Relaxed structures: Fm-3m Pd(111) on P-3m1 BaMg2Sb2(0001)

3 cells of Pd(111) on 1 of BaMg2Sb2(0001), with [11-2] along [11-20]; the film is strained by +0.1% and +0.1% in the plane and +0.1% along its normal. The learned potential PET-MAD placed the film on the substrate, for up to three pairs of terminations. DFT then relaxed up to 6 Å on each side of the interface, with the rest of the substrate held and the rest of the film rigid, and the same atoms of each slab alone.

The interface (Ba3Mg6Pd18Sb6), relaxed in r2SCAN+rVV10:
33
Lattice="4.7759 0 0 -2.3879 4.136 0 0 0 48" pbc="T T F"
Mg 2.384 1.381 6.588
Sb -0.002 2.758 7.121
Ba 0.001 0.003 9.426
Sb 2.388 1.379 11.608
Mg 0 2.757 12.486
Mg 2.388 1.379 14.504
Sb 0 2.757 15.381
Ba 0 0 17.569
Sb 2.388 1.379 19.757
Mg 0 2.757 20.635
Mg 2.388 1.379 22.653
Sb 0 2.757 23.53
Ba 2.388 4.132 25.671
Sb 2.392 1.371 27.905
Mg 0.001 2.75 28.224
Pd 3.203 0.014 30.228
Pd 0.808 1.323 30.22
Pd 3.139 2.748 30.219
Pd 2.38 1.351 32.522
Pd -0.01 2.73 32.47
Pd 2.379 4.108 32.502
Pd 3.965 1.337 34.737
Pd 1.569 2.712 34.737
Pd -0.812 4.085 34.738
Pd 0.773 1.321 36.971
Pd 3.161 2.7 36.971
Pd 0.772 4.078 36.971
Pd 2.365 1.318 39.197
Pd -0.023 2.697 39.197
Pd 2.365 4.075 39.197
Pd 3.958 1.32 41.452
Pd 1.57 2.699 41.452
Pd -0.818 4.078 41.452

The strained slab of Fm-3m Pd(111) alone (Pd18), relaxed in r2SCAN+rVV10:
18
Lattice="4.7759 0 0 -2.3879 4.136 0 0 0 25.6" pbc="T T F"
Pd 0.783 1.348 7.211
Pd 3.169 2.727 7.21
Pd 0.783 4.107 7.211
Pd 2.37 1.34 9.466
Pd -0.017 2.719 9.461
Pd 2.371 4.098 9.466
Pd 3.962 1.333 11.686
Pd 1.573 2.712 11.686
Pd -0.815 4.089 11.685
Pd 0.778 1.328 13.91
Pd 3.166 2.707 13.91
Pd 0.778 4.085 13.91
Pd 2.371 1.325 16.136
Pd -0.017 2.704 16.136
Pd 2.371 4.082 16.136
Pd 3.963 1.327 18.39
Pd 1.576 2.706 18.39
Pd -0.812 4.085 18.39
